Relaxed crystal structures

CsBO2 (Cmc21), relaxed in r2SCAN+rVV10:
{"group": "Cmc2_1", "cell": {"a": 4.278, "b": 14.952, "c": 4.462}, "sites": [["Cs", "4a", 0, 0.6638, 0.923], ["B", "4a", 0, 0.048, 0.3825], ["O", "4a", 0, 0.0268, 0.0719], ["O", "4a", 0, 0.1331, 0.46]]}

Cs2BeSiO4 (Imm2), relaxed in r2SCAN+rVV10:
{"group": "Imm2", "cell": {"a": 6.1, "b": 10.421, "c": 4.444}, "sites": [["Cs", "4d", 0, 0.3235, 0], ["Si", "2a", 0, 0, 0.2527], ["Be", "2a", 0, 0, 0.755], ["O", "4c", 0.1999, 0, 0.008], ["O", "4d", 0, 0.1166, 0.5]]}

Cs2BeSiO4 (Cm), relaxed in r2SCAN+rVV10:
{"group": "Cm", "cell": {"a": 11.095, "b": 6.115, "c": 4.449, "beta": 110.26}, "sites": [["Cs", "2a", 0.323, 0, 0.311], ["Cs", "2a", 0.6744, 0, 0.7385], ["Si", "2a", 0.0012, 0, 0.2823], ["Be", "2a", -0.0002, 0, 0.783], ["O", "4b", 0.001, 0.1993, 0.0373], ["O", "2a", 0.1172, 0, 0.6312], ["O", "2a", 0.8838, 0, 0.4262]]}

Cs2BeSiO4 (C2), relaxed in r2SCAN+rVV10:
{"group": "C2", "cell": {"a": 6.347, "b": 10.63, "c": 4.461, "beta": 109.29}, "sites": [["Cs", "2a", 0, 0.35, 0], ["Cs", "2b", 0, 0.661, 0.5], ["Si", "2a", 0, 0.0019, 0], ["Be", "2b", 0, 0.0054, 0.5], ["O", "4c", 0.1456, 0.0831, 0.8252], ["O", "4c", 0.8553, 0.9234, 0.6834]]}

Cs2BeB2O5 (Imm2), relaxed in r2SCAN+rVV10:
{"group": "Imm2", "cell": {"a": 4.248, "b": 17.436, "c": 4.577}, "sites": [["Cs", "4d", 0.5, 0.1807, 0.153], ["Be", "2a", 0, 0, 0.0965], ["B", "4d", 0, 0.0757, 0.5805], ["O", "4d", 0, 0.071, 0.2825], ["O", "2a", 0, 0, 0.7429], ["O", "4d", 0, 0.1409, 0.7233]]}

Cs2BeSiO4 (Cm), relaxed in r2SCAN+rVV10:
{"group": "Cm", "cell": {"a": 8.059, "b": 5.492, "c": 7.267, "beta": 117.9}, "sites": [["Cs", "2a", 0.638, 0, 0.338], ["Cs", "2a", 0.375, 0, 0.7098], ["Si", "2a", 0.8722, 0, 0.0249], ["Be", "2a", 0.1558, 0, 0.024], ["O", "2a", 0.0889, 0, 0.2154], ["O", "2a", 0.9271, 0, 0.8337], ["O", "4b", 0.7604, 0.2466, 0.0246]]}

Cs2BeSiO4 (Cmc21), relaxed in r2SCAN+rVV10:
{"group": "Cmc2_1", "cell": {"a": 5.466, "b": 12.568, "c": 7.636}, "sites": [["Cs", "4a", 0, 0.0783, 0], ["Cs", "4a", 0, 0.4093, 0.1359], ["Be", "4a", 0, 0.2158, 0.4194], ["Si", "4a", 0, 0.2836, 0.7021], ["O", "4a", 0, 0.1613, 0.6235], ["O", "4a", 0, 0.3423, 0.5097], ["O", "8b", 0.2474, 0.3102, 0.8132]]}

Cs2BeSiO4 (F-43m), relaxed in r2SCAN+rVV10:
{"group": "F-43m", "cell": {"a": 7.702}, "sites": [["Cs", "4a", 0, 0, 0], ["Cs", "4c", 0.25, 0.25, 0.25], ["Be", "4b", 0.5, 0.5, 0.5], ["Si", "4d", 0.75, 0.75, 0.75], ["O", "16e", 0.6266, 0.6266, 0.6266]]}
